Relaxed structures: Cmcm CaAg(111) on Im-3m Fe(110)

1 cell of CaAg(111) on 6 of Fe(110), with [1-10] along [001]; the film is strained by +1.1% and −4.8% in the plane and +2.1% along its normal. The learned potential PET-MAD placed the film on the substrate, for up to three pairs of terminations. DFT then relaxed up to 6 Å on each side of the interface, with the rest of the substrate held and the rest of the film rigid, and the same atoms of each slab alone.

The strained slab of Cmcm CaAg(111) alone (8 Ag and 8 Ca atoms), relaxed in r2SCAN+rVV10:
16
Lattice="-3.2966 -4.6621 0 4.1208 -4.6621 0 0 0 23.04" pbc="T T F"
Ag -1.426 -5.668 6.643
Ca 0.108 -8.469 6.696
Ca -0.349 -2.919 7.426
Ag 1.181 -5.704 7.597
Ag 1.442 -7.806 9.465
Ca -1.147 -5.937 9.677
Ca 2.494 -5.051 10.359
Ag -0.094 -3.201 10.573
Ag 0.203 -5.3 12.464
Ca -2.37 -3.42 12.68
Ca 1.276 -2.554 13.355
Ag 2.823 -5.333 13.56
Ag -1.036 -2.794 15.451
Ca 0.508 -5.58 15.614
Ca -3.26 -4.686 16.304
Ag 1.584 -2.827 16.406
